Relaxed point defects in MgSnO3 (R3c)

Each is one defect in a periodic cell, named by the atoms that it adds and removes. Nearby atoms may have rearranged, and its site needn't be the most stable one. Unless it was free, the lattice is the bulk crystal's, which may come from another functional.

O in place of one Sn atom (Mg16O49Sn15, charge -1, atomic moments summing to 0.9 μB), loosely relaxed in r2SCAN:
80
Lattice="-5.2384 -9.0731 0 -10.4768 0 0 -5.2384 -3.0244 -9.3595" pbc="T T T"
Sn -13.089 -7.568 -9.334
Sn -7.843 -7.537 -9.346
Sn -10.481 -3.018 -9.34
O -5.087 -2.824 -8.736
O -11.01 -10.617 -8.365
O -16.491 -10.443 -8.405
O -14.105 -9.077 -8.406
O -8.873 -9.018 -8.384
O -11.275 -7.804 -8.397
O -16.501 -7.726 -8.414
O -13.858 -5.88 -8.404
O -8.675 -5.929 -8.415
O -6.4 -4.672 -8.368
O -11.633 -4.456 -8.41
O -8.692 -3.184 -8.393
O -14.189 -2.956 -8.372
Mg -13.072 -10.645 -7.565
Mg -15.714 -6.044 -7.574
Mg -10.503 -6.043 -7.601
Mg -18.312 -10.509 -7.527
Sn -15.692 -9.073 -6.977
Sn -7.881 -4.565 -6.956
Sn -10.394 -9.028 -6.918
Sn -13.1 -4.597 -6.912
O -14.656 -10.576 -6.09
O -12.245 -9.272 -6.122
O -17.513 -9.232 -6.072
O -14.915 -7.413 -6.102
O -9.657 -7.373 -6.068
O -12.019 -6.087 -6.102
O -14.928 -4.686 -6.083
O -9.717 -4.694 -6.1
O -12.361 -2.893 -6.112
O -7.08 -2.893 -6.079
O -9.408 -10.551 -6.037
O -6.809 -6.039 -6.027
Mg -13.08 -7.603 -5.248
Mg -7.819 -7.561 -5.206
Mg -10.486 -3.013 -5.247
Mg -5.238 -3.021 -5.227
Sn -15.695 -6.081 -4.608
Sn -10.456 -6.042 -4.631
Sn -7.874 -1.536 -4.623
Sn -2.6 -1.484 -4.592
O -13.839 -8.93 -3.787
O -8.691 -8.902 -3.802
O -11.495 -7.556 -3.761
O -13.816 -6.154 -3.845
O -11.255 -4.398 -3.759
O -8.885 -3.092 -3.811
O -11.259 -1.683 -3.773
O -6.279 -7.556 -3.75
O -8.65 -6.193 -3.723
O -5.982 -4.402 -3.72
O -3.656 -2.998 -3.732
O -6.044 -1.681 -3.724
Mg -10.482 -9.081 -2.888
Mg -13.086 -4.525 -2.893
Mg -7.83 -4.547 -2.888
Mg -15.708 -9.065 -2.596
Sn -7.868 -7.568 -2.306
Sn -13.078 -7.536 -2.34
Sn -10.456 -3.031 -2.321
Sn -5.221 -3.026 -2.286
O -14.854 -7.578 -1.565
O -6.917 -9.059 -1.507
O -9.627 -1.463 -1.524
O -12.069 -9.047 -1.376
O -9.716 -7.707 -1.41
O -12.289 -5.879 -1.417
O -7.07 -5.926 -1.36
O -9.414 -4.548 -1.397
O -4.188 -4.526 -1.395
O -12.291 -3.181 -1.408
O -7.035 -3.185 -1.367
O -4.465 -1.375 -1.376
Mg -5.181 -6.143 -0.591
Mg -10.477 -6.047 -0.559
Mg -7.954 -1.493 -0.607
Mg -2.492 -1.426 -0.55

O in place of one Sn atom (Mg16O49Sn15, charge -3, atomic moments summing to 0.9 μB), loosely relaxed in r2SCAN:
80
Lattice="-5.2384 -9.0731 0 -10.4768 0 0 -5.2384 -3.0244 -9.3595" pbc="T T T"
Sn -13.067 -7.562 -9.339
Sn -7.877 -7.531 -9.343
Sn -10.468 -3.033 -9.348
O -16.493 -10.453 -8.416
O -11.343 -10.225 -8.377
O -14.145 -9.046 -8.421
O -8.87 -9.03 -8.403
O -16.525 -7.731 -8.417
O -11.286 -7.604 -8.412
O -13.853 -5.906 -8.404
O -8.717 -5.946 -8.425
O -6.409 -4.711 -8.377
O -11.541 -4.487 -8.401
O -13.797 -3.178 -8.403
O -8.698 -3.173 -8.402
O -15.236 -3.047 -8.345
Mg -13.064 -10.611 -7.6
Mg -15.719 -6.025 -7.602
Mg -10.487 -6.019 -7.573
Mg -18.333 -10.528 -7.543
Sn -15.701 -9.067 -6.99
Sn -10.512 -9.056 -7.008
Sn -7.84 -4.568 -7.007
Sn -13.074 -4.571 -6.943
O -14.675 -10.57 -6.097
O -9.4 -10.537 -6.064
O -17.512 -9.23 -6.077
O -14.929 -7.416 -6.095
O -9.705 -7.423 -6.076
O -12.034 -6.053 -6.066
O -14.897 -4.709 -6.066
O -9.676 -4.703 -6.09
O -12.321 -2.896 -6.06
O -7.104 -2.883 -6.07
O -12.298 -9.208 -6.004
O -6.826 -6.052 -6.005
Mg -5.237 -3.013 -5.312
Mg -13.106 -7.571 -5.216
Mg -7.853 -7.577 -5.228
Mg -10.467 -3.019 -5.245
Sn -10.459 -6.058 -4.65
Sn -5.233 -6.075 -4.622
Sn -7.875 -1.514 -4.632
Sn -2.606 -1.49 -4.612
O -8.692 -8.902 -3.809
O -13.839 -6.163 -3.823
O -11.248 -4.413 -3.755
O -8.892 -3.082 -3.822
O -11.268 -1.682 -3.767
O -13.863 -8.931 -3.747
O -6.28 -7.557 -3.748
O -11.502 -7.54 -3.731
O -8.659 -6.2 -3.734
O -5.993 -4.394 -3.743
O -3.658 -3.005 -3.746
O -6.04 -1.681 -3.734
Mg -10.482 -9.086 -2.9
Mg -13.093 -4.532 -2.898
Mg -7.839 -4.538 -2.904
Mg -15.705 -9.075 -2.571
Sn -7.865 -7.564 -2.31
Sn -13.082 -7.542 -2.319
Sn -10.467 -3.04 -2.324
Sn -5.225 -3.032 -2.299
O -6.93 -9.071 -1.538
O -14.847 -7.611 -1.531
O -9.617 -1.483 -1.542
O -12.039 -9.063 -1.402
O -9.711 -7.699 -1.414
O -12.29 -5.88 -1.416
O -7.084 -5.885 -1.425
O -9.421 -4.55 -1.407
O -4.208 -4.553 -1.417
O -12.309 -3.194 -1.431
O -7.057 -3.164 -1.414
O -4.444 -1.378 -1.401
Mg -10.479 -6.04 -0.552
Mg -7.965 -1.479 -0.59
Mg -5.242 -6.236 -0.533
Mg -2.447 -1.427 -0.525

Mg in place of one O atom (Mg17O47Sn16, charge +2), loosely relaxed in r2SCAN:
80
Lattice="-5.2384 -9.0731 0 -10.4768 0 0 -5.2384 -3.0244 -9.3595" pbc="T T T"
Sn -15.722 -12.074 -9.319
Sn -18.32 -7.572 -9.318
Sn -13.128 -7.57 -9.299
O -16.48 -10.444 -8.398
O -14.163 -9.058 -8.399
O -8.957 -9.115 -8.437
O -11.275 -7.801 -8.43
O -16.537 -7.75 -8.399
O -13.873 -5.92 -8.362
O -8.637 -5.922 -8.42
O -11.513 -4.514 -8.419
O -8.64 -3.175 -8.409
O -6.246 -4.493 -8.33
O -13.974 -3.22 -8.317
Mg -18.31 -10.616 -7.61
Mg -15.733 -6.111 -7.597
Mg -10.478 -6.045 -7.592
Mg -13.214 -10.579 -7.546
Mg -5.179 -3.173 -7.195
Sn -15.743 -9.078 -6.966
Sn -13.034 -4.564 -6.962
Sn -7.889 -4.569 -6.985
Sn -10.422 -8.995 -6.936
O -12.27 -9.276 -6.154
O -9.573 -10.686 -6.119
O -14.653 -10.574 -6.067
O -17.594 -9.252 -6.102
O -14.961 -7.408 -6.078
O -9.666 -7.368 -6.09
O -12.017 -6.066 -6.095
O -6.794 -6.008 -6.063
O -9.686 -4.672 -6.075
O -12.346 -2.879 -6.054
O -6.939 -2.904 -6.107
O -14.916 -4.577 -6.014
Mg -13.098 -7.563 -5.278
Mg -7.84 -7.541 -5.251
Mg -10.483 -3.015 -5.224
Mg -5.246 -3.016 -4.824
Sn -10.477 -6.017 -4.627
Sn -5.24 -6.04 -4.619
Sn -7.849 -1.509 -4.635
Sn -2.616 -1.506 -4.626
O -13.844 -8.905 -3.809
O -8.696 -8.916 -3.819
O -11.506 -7.551 -3.775
O -6.324 -7.539 -3.791
O -13.86 -6.154 -3.802
O -11.257 -1.671 -3.783
O -8.659 -6.167 -3.741
O -11.245 -4.37 -3.725
O -8.881 -2.994 -3.733
O -5.985 -4.415 -3.601
O -3.663 -2.931 -3.624
O -6.087 -1.662 -3.634
Mg -15.707 -9.055 -3.068
Mg -10.489 -9.057 -2.878
Mg -13.088 -4.501 -2.884
Mg -7.87 -4.517 -2.862
Sn -13.069 -7.531 -2.364
Sn -7.913 -7.545 -2.359
Sn -10.473 -2.981 -2.293
Sn -5.26 -2.982 -2.137
O -6.917 -9.126 -1.589
O -14.952 -7.576 -1.621
O -12.099 -9.021 -1.366
O -9.704 -7.704 -1.411
O -12.334 -5.898 -1.397
O -9.436 -4.486 -1.381
O -4.156 -4.47 -1.368
O -12.262 -3.169 -1.357
O -9.742 -1.262 -1.428
O -4.468 -1.324 -1.356
O -7.104 -5.968 -1.331
O -7.087 -3.174 -1.319
Mg -5.207 -5.949 -0.666
Mg -10.484 -6.038 -0.569
Mg -2.617 -1.518 -0.55
Mg -7.938 -1.462 -0.514
Sn -5.394 -8.817 -0.238

Mg in place of one O atom (Mg17O47Sn16, charge +4), loosely relaxed in r2SCAN:
80
Lattice="-5.2384 -9.0731 0 -10.4768 0 0 -5.2384 -3.0244 -9.3595" pbc="T T T"
Sn -15.723 -12.047 -9.307
Sn -13.133 -7.588 -9.284
Sn -7.849 -7.56 -9.307
O -16.495 -10.424 -8.388
O -9.022 -9.107 -8.412
O -14.194 -9.036 -8.371
O -11.29 -7.81 -8.392
O -16.55 -7.72 -8.39
O -13.879 -5.868 -8.4
O -8.605 -5.878 -8.419
O -11.552 -4.484 -8.416
O -6.166 -4.325 -8.407
O -14.124 -3.107 -8.4
O -8.64 -3.148 -8.387
Mg -18.336 -10.575 -7.627
Mg -15.734 -6.085 -7.603
Mg -10.478 -6.018 -7.602
Mg -13.331 -10.548 -7.467
Mg -5.185 -3.148 -7.152
Sn -15.781 -9.042 -6.958
Sn -7.941 -4.531 -6.957
Sn -13.04 -4.591 -6.949
Sn -10.424 -8.908 -6.847
O -6.947 -2.875 -6.156
O -9.628 -10.657 -6.135
O -12.283 -9.283 -6.148
O -17.624 -9.231 -6.087
O -14.975 -7.377 -6.072
O -9.626 -7.301 -6.068
O -12.024 -6.087 -6.092
O -6.784 -5.949 -6.105
O -9.739 -4.658 -6.09
O -12.406 -2.862 -6.113
O -14.703 -10.526 -6.014
O -14.91 -4.559 -6.032
Mg -13.11 -7.563 -5.258
Mg -10.526 -3.006 -5.267
Mg -7.822 -7.502 -5.228
Mg -5.273 -2.989 -4.813
Sn -10.472 -6.021 -4.61
Sn -5.237 -6.014 -4.628
Sn -7.872 -1.509 -4.596
Sn -2.633 -1.507 -4.633
O -13.846 -8.883 -3.792
O -8.669 -8.924 -3.773
O -11.508 -7.552 -3.766
O -6.322 -7.505 -3.781
O -11.301 -4.39 -3.765
O -8.884 -3.068 -3.809
O -11.282 -1.698 -3.783
O -13.894 -6.174 -3.747
O -8.649 -6.174 -3.723
O -5.977 -4.412 -3.612
O -3.67 -2.932 -3.636
O -6.108 -1.658 -3.612
Mg -15.73 -9.053 -3.239
Mg -10.484 -9.051 -2.862
Mg -13.112 -4.512 -2.879
Mg -7.846 -4.532 -2.865
Sn -10.476 -3.101 -2.37
Sn -13.069 -7.531 -2.339
Sn -7.89 -7.55 -2.327
Sn -5.231 -2.988 -2.151
O -9.509 -1.468 -1.619
O -6.831 -9.107 -1.49
O -14.959 -7.661 -1.468
O -12.095 -9.015 -1.351
O -9.683 -7.712 -1.389
O -12.344 -5.897 -1.378
O -9.415 -4.535 -1.394
O -4.138 -4.466 -1.358
O -7.082 -6.029 -1.252
O -7.034 -3.257 -1.32
O -12.226 -3.148 -1.339
O -4.484 -1.325 -1.332
Mg -5.188 -5.941 -0.664
Mg -10.489 -6.043 -0.562
Mg -7.76 -1.571 -0.577
Mg -2.645 -1.505 -0.557
Sn -10.376 -0.178 -0.427

Mg in place of one O atom (Mg17O47Sn16, charge +3, atomic moments summing to 0.6 μB), loosely relaxed in r2SCAN:
80
Lattice="-5.2384 -9.0731 0 -10.4768 0 0 -5.2384 -3.0244 -9.3595" pbc="T T T"
Sn -15.723 -12.06 -9.313
Sn -13.13 -7.578 -9.291
Sn -7.848 -7.57 -9.311
O -16.487 -10.434 -8.392
O -8.988 -9.114 -8.424
O -14.177 -9.048 -8.385
O -11.282 -7.804 -8.413
O -16.544 -7.735 -8.393
O -13.875 -5.898 -8.378
O -8.62 -5.899 -8.421
O -11.537 -4.497 -8.417
O -6.203 -4.416 -8.368
O -14.042 -3.178 -8.37
O -8.639 -3.164 -8.401
Mg -18.322 -10.597 -7.615
Mg -15.732 -6.097 -7.599
Mg -10.479 -6.03 -7.596
Mg -13.262 -10.564 -7.509
Mg -5.194 -3.139 -7.17
Sn -15.76 -9.061 -6.961
Sn -13.045 -4.577 -6.957
Sn -7.91 -4.549 -6.975
Sn -10.425 -8.956 -6.895
O -9.594 -10.67 -6.123
O -12.276 -9.277 -6.147
O -17.607 -9.242 -6.096
O -14.968 -7.391 -6.077
O -9.647 -7.338 -6.081
O -12.022 -6.072 -6.094
O -6.79 -5.979 -6.086
O -9.709 -4.664 -6.083
O -12.377 -2.872 -6.087
O -6.946 -2.89 -6.128
O -14.673 -10.552 -6.046
O -14.918 -4.561 -6.029
Mg -13.104 -7.561 -5.27
Mg -7.831 -7.523 -5.24
Mg -10.504 -3.01 -5.247
Mg -5.256 -3.002 -4.815
Sn -10.472 -6.021 -4.621
Sn -5.239 -6.024 -4.626
Sn -7.859 -1.506 -4.617
Sn -2.624 -1.507 -4.629
O -13.845 -8.892 -3.802
O -8.68 -8.921 -3.796
O -11.506 -7.551 -3.771
O -6.319 -7.523 -3.787
O -13.879 -6.163 -3.775
O -8.884 -3.024 -3.764
O -11.269 -1.684 -3.786
O -8.652 -6.17 -3.733
O -11.27 -4.379 -3.745
O -5.983 -4.413 -3.607
O -3.665 -2.931 -3.627
O -6.097 -1.66 -3.624
Mg -15.715 -9.057 -3.142
Mg -10.485 -9.055 -2.872
Mg -13.101 -4.505 -2.88
Mg -7.859 -4.524 -2.862
Sn -13.065 -7.53 -2.355
Sn -7.9 -7.548 -2.345
Sn -10.477 -3.039 -2.331
Sn -5.248 -2.988 -2.143
O -6.875 -9.118 -1.543
O -14.951 -7.62 -1.549
O -9.641 -1.353 -1.517
O -12.095 -9.018 -1.36
O -9.692 -7.709 -1.399
O -12.339 -5.898 -1.387
O -9.427 -4.508 -1.386
O -4.153 -4.474 -1.36
O -12.25 -3.163 -1.351
O -7.094 -5.992 -1.299
O -7.064 -3.209 -1.319
O -4.478 -1.325 -1.344
Mg -5.202 -5.957 -0.656
Mg -10.487 -6.04 -0.564
Mg -2.636 -1.515 -0.559
Mg -7.855 -1.514 -0.542
Sn -15.731 -9.043 -0.315

Mg in place of one O atom (Mg17O47Sn16, charge +1, atomic moments summing to 0.8 μB), loosely relaxed in r2SCAN:
80
Lattice="-5.2384 -9.0731 0 -10.4768 0 0 -5.2384 -3.0244 -9.3595" pbc="T T T"
Sn -15.716 -12.077 -9.308
Sn -18.309 -7.571 -9.313
Sn -13.121 -7.55 -9.306
O -8.897 -9.1 -8.476
O -11.276 -7.713 -8.491
O -16.477 -10.439 -8.403
O -14.147 -9.058 -8.401
O -16.511 -7.742 -8.404
O -13.88 -5.91 -8.367
O -8.632 -5.913 -8.424
O -11.501 -4.521 -8.418
O -8.627 -3.156 -8.405
O -6.249 -4.514 -8.316
O -13.942 -3.217 -8.308
Mg -18.309 -10.604 -7.598
Mg -15.73 -6.104 -7.585
Mg -10.47 -6.06 -7.587
Mg -13.184 -10.561 -7.507
Mg -5.164 -3.157 -7.192
Sn -15.731 -9.08 -6.964
Sn -10.497 -9.064 -6.976
Sn -13.035 -4.553 -6.965
Sn -7.875 -4.568 -6.986
O -9.502 -10.734 -6.055
O -14.672 -10.593 -6.069
O -17.575 -9.255 -6.1
O -12.367 -9.245 -6.055
O -14.966 -7.401 -6.076
O -9.702 -7.41 -6.1
O -12.031 -6.062 -6.094
O -6.809 -6.024 -6.056
O -9.675 -4.683 -6.077
O -12.307 -2.893 -6.054
O -6.93 -2.901 -6.109
O -14.922 -4.586 -6.017
Mg -7.867 -7.563 -5.268
Mg -13.117 -7.544 -5.248
Mg -10.476 -3.03 -5.219
Mg -5.238 -3.012 -4.823
Sn -13.102 -10.557 -4.611
Sn -10.48 -6.04 -4.643
Sn -5.252 -6.04 -4.62
Sn -2.622 -1.522 -4.634
O -13.872 -8.889 -3.769
O -8.699 -8.921 -3.816
O -11.516 -7.546 -3.755
O -6.335 -7.545 -3.804
O -13.869 -6.141 -3.801
O -11.259 -1.679 -3.784
O -8.665 -6.169 -3.748
O -11.236 -4.384 -3.731
O -8.88 -3.001 -3.739
O -5.996 -4.412 -3.616
O -3.66 -2.946 -3.608
O -6.084 -1.665 -3.628
Mg -15.728 -9.057 -3.058
Mg -10.492 -9.057 -2.878
Mg -13.079 -4.503 -2.885
Mg -7.872 -4.522 -2.867
Sn -7.917 -7.546 -2.372
Sn -13.076 -7.521 -2.347
Sn -10.471 -2.987 -2.298
Sn -5.261 -2.984 -2.137
O -6.938 -9.141 -1.624
O -14.965 -7.552 -1.641
O -12.094 -9.016 -1.36
O -9.702 -7.704 -1.408
O -7.1 -5.961 -1.354
O -12.309 -5.885 -1.416
O -9.435 -4.495 -1.386
O -4.148 -4.467 -1.379
O -12.26 -3.168 -1.36
O -7.106 -3.154 -1.353
O -9.734 -1.279 -1.446
O -4.464 -1.323 -1.35
Mg -10.478 -6.039 -0.563
Mg -5.198 -5.933 -0.645
Mg -7.941 -1.452 -0.508
Mg -2.611 -1.518 -0.546
Sn -5.403 -8.826 -0.284

Mg in place of one Sn atom (Mg17O48Sn15, charge -1, atomic moments summing to 0.9 μB), loosely relaxed in r2SCAN:
80
Lattice="-5.2384 -9.0731 0 -10.4768 0 0 -5.2384 -3.0244 -9.3595" pbc="T T T"
Mg -10.465 -12.086 -9.342
Sn -13.087 -7.563 -9.331
Sn -7.861 -7.555 -9.333
Sn -10.48 -3.027 -9.33
O -16.493 -10.444 -8.419
O -11.227 -10.432 -8.395
O -14.136 -9.063 -8.42
O -8.886 -9.042 -8.406
O -16.516 -7.715 -8.419
O -11.274 -7.699 -8.419
O -13.861 -5.93 -8.403
O -8.627 -5.906 -8.418
O -11.513 -4.522 -8.416
O -6.286 -4.506 -8.375
O -13.875 -3.209 -8.385
O -8.674 -3.18 -8.406
Mg -18.353 -10.598 -7.588
Mg -13.065 -10.596 -7.597
Mg -15.712 -6.035 -7.586
Mg -10.474 -6.046 -7.569
Sn -15.713 -9.077 -6.986
Sn -10.491 -9.086 -7.002
Sn -13.104 -4.531 -6.984
Sn -7.846 -4.536 -6.984
O -14.671 -10.575 -6.085
O -9.428 -10.57 -6.071
O -17.533 -9.231 -6.081
O -12.299 -9.221 -6.059
O -14.943 -7.426 -6.079
O -9.718 -7.43 -6.076
O -12.051 -6.023 -6.073
O -6.822 -6.041 -6.06
O -14.922 -4.702 -6.064
O -9.668 -4.702 -6.074
O -12.315 -2.89 -6.056
O -7.085 -2.88 -6.067
Mg -13.1 -7.556 -5.232
Mg -7.865 -7.568 -5.237
Mg -10.471 -3.025 -5.232
Mg -5.238 -3.023 -5.237
Sn -10.48 -6.05 -4.639
Sn -5.241 -6.06 -4.637
Sn -7.866 -1.506 -4.641
Sn -2.61 -1.509 -4.641
O -8.648 -8.928 -3.757
O -13.885 -6.193 -3.759
O -8.898 -3.025 -3.76
O -13.877 -8.936 -3.737
O -6.282 -7.551 -3.738
O -11.528 -7.54 -3.728
O -8.662 -6.21 -3.735
O -11.244 -4.393 -3.729
O -6.01 -4.397 -3.732
O -3.663 -3.003 -3.73
O -11.277 -1.663 -3.736
O -6.044 -1.671 -3.732
Mg -10.484 -9.072 -2.898
Mg -13.095 -4.533 -2.898
Mg -7.858 -4.539 -2.899
Mg -15.716 -9.074 -2.786
Sn -13.118 -7.557 -2.297
Sn -7.858 -7.567 -2.301
Sn -10.464 -3.012 -2.296
Sn -5.241 -3.026 -2.294
O -12.059 -9.059 -1.387
O -6.835 -9.033 -1.418
O -14.893 -7.715 -1.41
O -9.691 -7.717 -1.404
O -12.317 -5.896 -1.404
O -7.084 -5.905 -1.396
O -9.429 -4.532 -1.402
O -4.202 -4.531 -1.395
O -12.295 -3.171 -1.385
O -7.065 -3.169 -1.397
O -9.721 -1.396 -1.406
O -4.457 -1.371 -1.398
Mg -5.231 -6.125 -0.551
Mg -10.477 -6.048 -0.56
Mg -7.933 -1.491 -0.553
Mg -2.568 -1.456 -0.553

Sn in place of one O atom (Mg16O47Sn17, charge +2), loosely relaxed in r2SCAN:
80
Lattice="-5.2384 -9.0731 0 -10.4768 0 0 -5.2384 -3.0244 -9.3595" pbc="T T T"
Sn -13.127 -7.558 -9.288
Sn -7.842 -7.554 -9.318
Sn -10.492 -3.021 -9.345
Sn -12.241 -10.768 -9.211
Sn -15.366 -3.241 -9.174
O -8.982 -9.086 -8.453
O -11.278 -7.807 -8.461
O -6.343 -4.67 -8.452
O -16.453 -10.443 -8.395
O -16.538 -7.717 -8.396
O -13.854 -5.884 -8.424
O -8.652 -5.911 -8.439
O -11.424 -4.585 -8.448
O -13.543 -3.226 -8.439
O -8.649 -3.098 -8.395
O -14.188 -9.01 -8.316
Mg -18.319 -10.569 -7.591
Mg -15.702 -6.065 -7.558
Mg -10.451 -6.07 -7.611
Mg -13.425 -10.498 -7.123
Sn -7.846 -4.553 -6.993
Sn -13.025 -4.549 -6.959
Sn -15.808 -9.017 -6.938
Sn -10.496 -9.014 -6.925
O -9.499 -10.609 -6.195
O -17.63 -9.232 -6.119
O -14.952 -7.397 -6.068
O -9.704 -7.366 -6.124
O -12.038 -6.077 -6.11
O -6.795 -6.018 -6.079
O -14.903 -4.664 -6.126
O -9.68 -4.658 -6.1
O -12.3 -9.231 -6.001
O -12.309 -2.874 -6.041
O -7.174 -2.85 -6.044
O -14.82 -10.453 -5.856
Mg -7.863 -7.529 -5.38
Mg -5.277 -3.023 -5.269
Mg -13.12 -7.545 -5.214
Mg -10.493 -3.02 -5.187
Sn -10.505 -6.01 -4.681
Sn -5.225 -6.029 -4.656
Sn -2.625 -1.519 -4.659
Sn -7.878 -1.493 -4.477
O -8.763 -8.918 -3.909
O -6.315 -7.56 -3.816
O -13.878 -6.163 -3.767
O -8.659 -6.117 -3.832
O -3.682 -2.993 -3.777
O -13.871 -8.888 -3.701
O -11.502 -7.511 -3.743
O -11.242 -4.377 -3.74
O -6.008 -4.404 -3.723
O -8.92 -3.015 -3.695
O -6.034 -1.676 -3.722
O -11.336 -1.638 -3.645
Mg -10.52 -9.072 -2.91
Mg -15.729 -9.027 -2.85
Mg -13.079 -4.507 -2.922
Mg -7.85 -4.507 -2.913
Sn -7.99 -7.557 -2.588
Sn -13.074 -7.524 -2.309
Sn -10.47 -3.039 -2.279
Sn -5.209 -3.003 -2.33
O -7.05 -8.991 -1.5
O -14.891 -7.67 -1.468
O -12.022 -9.059 -1.437
O -9.64 -7.683 -1.396
O -12.316 -5.897 -1.371
O -9.395 -4.558 -1.387
O -4.119 -4.442 -1.441
O -7.012 -3.274 -1.4
O -12.27 -3.211 -1.403
O -9.609 -1.404 -1.412
O -4.45 -1.349 -1.42
O -7.062 -6.094 -1.344
Mg -5.065 -5.935 -0.73
Mg -7.711 -1.58 -0.585
Mg -2.615 -1.594 -0.608
Mg -10.485 -6.054 -0.534

Sn in place of one O atom (Mg16O47Sn17, charge +4), loosely relaxed in r2SCAN:
80
Lattice="-5.2384 -9.0731 0 -10.4768 0 0 -5.2384 -3.0244 -9.3595" pbc="T T T"
Sn -18.294 -7.571 -9.281
Sn -13.1 -7.478 -9.28
Sn -15.548 -3.121 -9.325
Sn -10.51 -3.056 -9.288
O -6.297 -4.472 -8.452
O -16.413 -10.434 -8.399
O -13.979 -9.139 -8.359
O -8.965 -9.085 -8.418
O -11.285 -7.859 -8.435
O -16.462 -7.739 -8.394
O -13.873 -5.859 -8.415
O -8.591 -5.877 -8.412
O -11.507 -4.562 -8.418
O -13.786 -3.18 -8.429
O -8.66 -3.039 -8.324
Mg -18.313 -10.582 -7.594
Mg -15.7 -6.027 -7.579
Mg -10.452 -6.049 -7.599
Mg -13.3 -10.558 -6.988
Sn -15.763 -9.045 -6.915
Sn -10.433 -9.001 -6.871
Sn -13.066 -4.541 -6.948
Sn -7.843 -4.536 -6.943
O -9.483 -10.618 -6.154
O -17.603 -9.249 -6.128
O -14.894 -7.412 -6.098
O -9.682 -7.331 -6.124
O -12.041 -6.066 -6.091
O -6.747 -6.011 -6.126
O -14.902 -4.671 -6.088
O -9.683 -4.642 -6.101
O -12.304 -2.876 -6.081
O -12.229 -9.255 -5.96
O -7.14 -2.887 -5.96
O -14.772 -10.449 -5.82
Mg -7.829 -7.521 -5.478
Mg -13.081 -7.562 -5.2
Mg -10.494 -3.018 -5.178
Mg -5.25 -3.035 -5.217
Sn -15.659 -6.028 -4.668
Sn -10.494 -6.003 -4.671
Sn -13.094 -1.548 -4.672
Sn -7.848 -1.517 -4.397
O -8.751 -8.942 -3.907
O -6.239 -7.608 -3.888
O -8.617 -6.12 -3.863
O -13.827 -8.892 -3.655
O -11.443 -7.503 -3.67
O -13.876 -6.205 -3.707
O -11.235 -4.389 -3.717
O -5.979 -4.441 -3.678
O -8.912 -3.028 -3.658
O -3.66 -3.002 -3.737
O -11.332 -1.674 -3.664
O -6.008 -1.701 -3.672
Mg -15.694 -9.088 -2.935
Mg -10.496 -9.11 -2.905
Mg -13.071 -4.524 -2.893
Mg -7.833 -4.522 -2.893
Sn -7.881 -7.581 -2.712
Sn -13.07 -7.527 -2.276
Sn -10.467 -3.06 -2.271
Sn -5.185 -3.024 -2.287
O -6.945 -9.026 -1.489
O -11.988 -9.023 -1.394
O -14.937 -7.723 -1.357
O -7.051 -6.096 -1.37
O -9.372 -4.56 -1.355
O -4.111 -4.458 -1.378
O -12.239 -3.234 -1.355
O -7.005 -3.234 -1.374
O -9.658 -1.381 -1.415
O -4.443 -1.332 -1.368
O -12.311 -5.921 -1.335
O -9.348 -7.674 -1.22
Mg -5.1 -5.942 -0.66
Mg -2.599 -1.621 -0.619
Mg -7.784 -1.527 -0.568
Mg -10.471 -6.048 -0.542
Sn -7.486 -7.626 -0.018

Sn in place of one O atom (Mg16O47Sn17, charge +6), loosely relaxed in r2SCAN:
80
Lattice="-5.2384 -9.0731 0 -10.4768 0 0 -5.2384 -3.0244 -9.3595" pbc="T T T"
Sn -7.835 -7.56 -9.255
Sn -13.072 -7.443 -9.264
Sn -10.62 -3.099 -9.272
O -16.391 -10.423 -8.428
O -8.972 -9.082 -8.399
O -11.292 -7.932 -8.422
O -16.459 -7.753 -8.389
O -13.896 -5.847 -8.432
O -8.565 -5.839 -8.379
O -11.537 -4.623 -8.419
O -6.291 -4.375 -8.42
O -13.787 -3.188 -8.446
O -13.901 -9.161 -8.321
O -8.68 -2.949 -8.29
Mg -18.327 -10.588 -7.601
Mg -15.697 -6.031 -7.576
Mg -10.435 -6.045 -7.575
Mg -13.293 -10.548 -6.937
Sn -15.787 -9.046 -6.884
Sn -13.07 -4.549 -6.935
Sn -7.827 -4.536 -6.884
Sn -10.392 -8.978 -6.81
O -9.479 -10.628 -6.152
O -17.621 -9.26 -6.133
O -14.87 -7.417 -6.12
O -9.654 -7.299 -6.116
O -12.027 -6.07 -6.097
O -6.713 -6.012 -6.132
O -14.897 -4.665 -6.089
O -9.684 -4.624 -6.11
O -12.291 -2.876 -6.101
O -12.202 -9.268 -5.957
O -7.115 -2.875 -5.962
O -14.776 -10.43 -5.795
Mg -7.803 -7.513 -5.54
Mg -13.06 -7.563 -5.205
Mg -10.49 -3.014 -5.188
Mg -5.231 -3.036 -5.205
Sn -15.625 -6.012 -4.679
Sn -10.489 -6.002 -4.66
Sn -13.091 -1.571 -4.679
Sn -7.815 -1.524 -4.366
O -8.719 -8.967 -3.887
O -6.163 -7.639 -3.925
O -8.577 -6.088 -3.898
O -13.789 -8.883 -3.673
O -11.442 -7.498 -3.677
O -13.874 -6.21 -3.694
O -5.965 -4.457 -3.659
O -11.241 -4.393 -3.714
O -8.913 -3.033 -3.681
O -3.648 -3.012 -3.724
O -5.976 -1.689 -3.655
O -11.358 -1.671 -3.627
Mg -15.623 -9.125 -3.044
Mg -10.474 -9.076 -2.889
Mg -13.079 -4.53 -2.877
Mg -7.824 -4.495 -2.913
Sn -7.807 -7.564 -2.834
Sn -13.069 -7.53 -2.283
Sn -10.465 -3.099 -2.289
Sn -5.164 -3.008 -2.283
O -9.613 -1.421 -1.501
O -12.028 -9.05 -1.401
O -9.509 -7.636 -1.414
O -6.988 -3.258 -1.382
O -6.937 -8.93 -1.265
O -14.969 -7.745 -1.327
O -7.052 -6.192 -1.298
O -12.374 -5.908 -1.337
O -9.343 -4.59 -1.342
O -4.118 -4.43 -1.34
O -12.209 -3.229 -1.311
O -4.435 -1.302 -1.317
Mg -5.093 -5.94 -0.657
Mg -10.577 -5.996 -0.593
Mg -7.778 -1.571 -0.594
Mg -2.597 -1.638 -0.58
Sn -7.971 -7.585 -0.15
Sn -10.258 -0.204 -0.069
